Relaxed structures from a DFT study of C on O's site next to F on O's site in HfZrO4 (Pc); polar orthorhombic phase, Hf and Zr in alternate (001) planes, on the O site with 2 Hf at 2.12 to 2.24 Å and 2 Zr at 2.15 to 2.26 Å and the O site with 2 Hf at 2.04 to 2.13 Å and 1 Zr at 2.17 Å

They can include metastable forms, forms that only their symmetry keeps from distorting, and reference structures, such as a clean host or a free molecule. Many lattices were held, and may come from another functional. Learned potentials proposed many of the starting structures, and made any amorphous part.

A supercell with the defect (1 C, 1 F, 24 Hf, 94 O and 24 Zr atoms, charge -3), relaxed in r2SCAN:
144
Lattice="-5.2731 -10.1022 5.0861 -5.25 5.0511 -10.1482 5.2808 -5.0511 -10.1641" pbc="T T T"
Zr -0.153 -1.212 -17.766
O -1.383 -4.86 -16.494
O -1.423 0.231 -16.537
O -0.688 -2.212 -15.987
Hf -2.429 -6.204 -15.223
Hf 0.203 -3.859 -15.241
Hf -2.486 -1.092 -15.183
O -1.063 0.086 -14.06
O -1.168 -4.881 -13.983
C -3.913 -0.151 -13.959
O -3.811 -5.26 -13.947
O -4.581 -7.948 -13.401
O -1.922 -7.226 -13.422
O -4.581 -2.94 -13.358
O 0.738 -2.895 -13.439
O -1.893 -2.224 -13.442
Zr -2.784 -8.921 -12.689
Zr -0.132 -6.235 -12.713
Zr 2.54 -3.896 -12.738
Zr -2.795 -3.848 -12.681
Zr -0.136 -1.175 -12.725
Zr -5.438 -6.254 -12.641
Zr -3.047 1.247 -12.64
O 1.247 -5.234 -11.463
O -1.376 0.208 -11.464
O -4.033 -10.303 -11.407
O -1.398 -9.9 -11.395
O -4.045 -5.264 -11.384
O -1.391 -4.875 -11.43
O 3.901 -4.867 -11.447
O -3.997 -0.299 -11.3
O -3.342 -7.896 -10.885
O -0.7 -7.239 -10.879
O 1.948 -2.882 -10.884
O -0.714 -2.198 -10.907
O -6.025 -7.256 -10.811
O -3.318 -2.901 -10.831
O -5.989 -2.213 -10.793
O -3.254 2.16 -10.615
Hf -2.428 -11.283 -10.155
Hf -5.079 -8.939 -10.162
Hf 0.19 -8.923 -10.156
Hf -2.449 -6.213 -10.163
Hf 2.814 -6.224 -10.206
Hf 0.18 -3.869 -10.208
Hf -2.432 -1.148 -10.191
Hf -5.057 1.182 -10.222
Hf -5.083 -3.873 -10.139
O 1.407 -5.269 -8.978
O -3.764 -10.283 -8.887
O -1.172 -9.908 -8.881
O -3.797 -5.241 -8.863
O -6.422 -4.885 -8.856
O -1.185 -4.853 -8.911
O 4.055 -4.858 -8.941
O -3.828 -0.207 -8.856
O -6.469 0.216 -8.893
O -1.206 0.195 -8.914
O -4.54 -7.946 -8.353
O 0.695 -7.93 -8.356
O -1.927 -7.229 -8.379
O 0.719 -2.872 -8.426
O -1.933 -2.167 -8.383
O -1.915 -12.267 -8.338
O 3.278 -7.17 -8.33
O -4.578 -2.893 -8.302
O -7.191 -2.136 -8.317
O -4.591 2.15 -8.272
O -7.129 -7.211 -8.24
Zr 2.508 -3.949 -7.786
Zr -0.132 -11.264 -7.602
Zr -2.759 -8.925 -7.618
Zr 2.492 -8.887 -7.606
Zr -5.378 -6.262 -7.583
Zr -0.16 -6.23 -7.633
Zr -7.999 -3.814 -7.552
Zr -2.766 -3.84 -7.605
Zr -0.153 -1.193 -7.63
Zr -5.397 -1.145 -7.63
Zr -2.8 1.189 -7.632
O 1.204 -5.116 -6.463
O -1.442 -4.929 -6.369
O -1.4 0.208 -6.361
O -4.017 -10.318 -6.336
O 1.238 -10.275 -6.313
O -1.4 -9.912 -6.311
O -9.248 -5.274 -6.311
O -4.03 -5.226 -6.31
O -6.635 -4.843 -6.304
O -4.026 -0.188 -6.319
F 1.968 -2.762 -6.086
O -0.758 -2.232 -5.922
O -0.708 -12.303 -5.791
O -3.376 -7.917 -5.828
O 1.888 -7.875 -5.793
O -0.741 -7.268 -5.827
O -3.351 -2.854 -5.766
O -5.992 -2.192 -5.787
O -3.324 2.183 -5.766
O -5.936 -7.205 -5.712
O -8.621 -2.852 -5.743
Hf 0.188 -14.005 -5.107
Hf -2.448 -11.287 -5.077
Hf -5.104 -8.954 -5.103
Hf -2.484 -6.248 -5.087
Hf -5.088 -3.873 -5.078
Hf -2.392 -1.166 -5.089
Hf 0.187 -8.905 -5.038
Hf -7.685 -6.21 -5.025
Hf 0.142 -3.969 -5.039
O -1.35 -4.814 -3.868
O 1.029 -2.43 -3.891
O -3.827 -10.284 -3.812
O -1.199 -9.942 -3.791
O -3.884 -5.28 -3.801
O -9.114 -5.237 -3.795
O -6.472 -4.84 -3.78
O -3.81 -0.22 -3.819
O -1.182 0.164 -3.842
O -1.934 -12.293 -3.292
O -4.589 -7.957 -3.261
O -1.94 -7.248 -3.31
O -4.559 -2.887 -3.264
O -1.864 -2.209 -3.262
O -7.212 -7.171 -3.167
Zr -0.129 -6.14 -2.577
Zr -2.808 -3.898 -2.553
Zr -2.78 -8.924 -2.512
Zr -5.411 -6.257 -2.517
Zr -0.081 -1.389 -2.448
O -1.448 -4.889 -1.263
O -4.071 -10.321 -1.213
O -1.449 -9.934 -1.211
O -4.053 -5.226 -1.244
O -3.374 -7.879 -0.744
O -5.966 -7.227 -0.669
O -3.354 -2.854 -0.731
O -0.719 -2.119 -0.551
Hf -5.082 -8.931 0.038
Hf -2.45 -6.223 0.008
Hf -2.509 -11.291 0.189
O -3.745 -10.08 1.289
O -3.832 -5.215 1.28
O -4.568 -7.872 1.841
